Relaxed point defects in TaMo2Ga2B4 (P42/mmc)

Each is one defect in a periodic cell, named by the atoms that it adds and removes. Nearby atoms may have rearranged, and its site needn't be the most stable one. Unless it was free, the lattice is the bulk crystal's, which may come from another functional.

One Ga vacancy (B64Ga31Mo32Ta16), relaxed in r2SCAN:
143
Lattice="6.3518 6.3518 0 -6.3518 6.3518 0 0 0 19.1855" pbc="T T T"
Ta -3.179 3.179 0.005
Ta 0 3.18 -0.002
Ta 3.179 3.179 0.005
Ta -3.173 6.349 0.005
Ta 0 6.348 0.01
Ta 3.173 6.349 0.005
Ta 0 9.532 0.01
Ta 0 12.7 -0.002
B -4.761 4.767 0.923
B -1.591 4.761 0.923
B 1.591 4.761 0.923
B 4.761 4.767 0.923
B -4.743 7.94 0.896
B -1.587 7.94 0.925
B 1.587 7.94 0.925
B 4.743 7.94 0.896
B -1.596 3.179 1.83
B 1.596 3.179 1.83
B -4.756 6.349 1.83
B -1.589 6.349 1.833
B 1.589 6.349 1.833
B 4.756 6.349 1.83
B -1.589 9.53 1.833
B 1.589 9.53 1.833
Mo 0 1.588 2.484
Mo -3.176 4.764 2.592
Mo 0 4.759 2.575
Mo 3.176 4.764 2.592
Mo -3.178 7.94 2.576
Mo 0 7.94 2.593
Mo 3.178 7.94 2.576
Mo 0 11.12 2.575
Ga -1.6 6.34 4.142
Ga 1.6 6.34 4.142
Ga -1.6 9.54 4.142
Ga 1.6 9.54 4.142
Ga -1.426 3.022 4.218
Ga 1.426 3.022 4.218
Ga -4.925 6.506 4.218
Ga 4.925 6.506 4.218
Ga -3.176 4.764 5.426
Ga 3.176 4.764 5.426
Ga 0 4.737 5.476
Ga -3.205 7.94 5.473
Ga 0 7.94 5.451
Ga 3.205 7.94 5.473
Ga 0 11.142 5.476
Mo -1.588 3.182 7.036
Mo 1.588 3.182 7.036
Mo -4.764 6.346 7.036
Mo 4.764 6.346 7.036
Mo -1.591 6.351 7.01
Mo 1.591 6.351 7.01
Mo -1.591 9.528 7.01
Mo 1.591 9.528 7.01
B 0 1.588 7.679
B -3.176 4.764 7.767
B 0 4.759 7.767
B 3.176 4.764 7.767
B -3.182 7.94 7.769
B 0 7.94 7.765
B 3.182 7.94 7.769
B 0 11.12 7.767
B -1.58 1.588 8.667
B 1.58 1.588 8.667
B -4.761 4.764 8.674
B -1.591 4.764 8.674
B 1.591 4.764 8.674
B 4.761 4.764 8.674
B -1.589 7.94 8.671
B 1.589 7.94 8.671
Ta 0 0.004 9.577
Ta -3.176 3.178 9.585
Ta 0 3.172 9.577
Ta 3.176 3.178 9.585
Ta -3.176 6.35 9.585
Ta 0 6.353 9.588
Ta 3.176 6.35 9.585
Ta 0 9.527 9.588
B -1.586 1.588 10.499
B 1.586 1.588 10.499
B -4.764 4.765 10.502
B -1.588 4.763 10.502
B 1.588 4.763 10.502
B 4.764 4.765 10.502
B -1.589 7.94 10.502
B 1.589 7.94 10.502
B 0 1.588 11.401
B -3.176 4.764 11.404
B 0 4.76 11.401
B 3.176 4.764 11.404
B -3.175 7.94 11.403
B 0 7.94 11.405
B 3.175 7.94 11.403
B 0 11.119 11.401
Mo -1.589 3.174 12.172
Mo 1.589 3.174 12.172
Mo -4.763 6.354 12.172
Mo -1.587 6.351 12.174
Mo 1.587 6.351 12.174
Mo 4.763 6.354 12.172
Mo -1.587 9.529 12.174
Mo 1.587 9.529 12.174
Ga 0 1.588 13.718
Ga -3.176 4.764 13.719
Ga 0 4.762 13.719
Ga 3.176 4.764 13.719
Ga -3.174 7.94 13.719
Ga 0 7.94 13.72
Ga 3.174 7.94 13.719
Ga 0 11.117 13.719
Ga -1.589 3.176 15.056
Ga 1.589 3.176 15.056
Ga -4.763 6.352 15.056
Ga -1.587 6.351 15.056
Ga 1.587 6.351 15.056
Ga 4.763 6.352 15.056
Ga -1.587 9.528 15.056
Ga 1.587 9.528 15.056
Mo 0 1.588 16.604
Mo -3.176 4.764 16.603
Mo 0 4.766 16.601
Mo 3.176 4.764 16.603
Mo -3.174 7.94 16.604
Mo 0 7.94 16.604
Mo 3.174 7.94 16.604
Mo 0 11.114 16.601
B -1.59 3.178 17.37
B 1.59 3.178 17.37
B -4.762 6.35 17.37
B 4.762 6.35 17.37
B -1.586 6.352 17.374
B 1.586 6.352 17.374
B -1.586 9.527 17.374
B 1.586 9.527 17.374
B -4.764 4.765 18.275
B -1.588 4.763 18.275
B 1.588 4.763 18.275
B 4.764 4.765 18.275
B -4.76 7.94 18.27
B -1.586 7.94 18.278
B 1.586 7.94 18.278
B 4.76 7.94 18.27
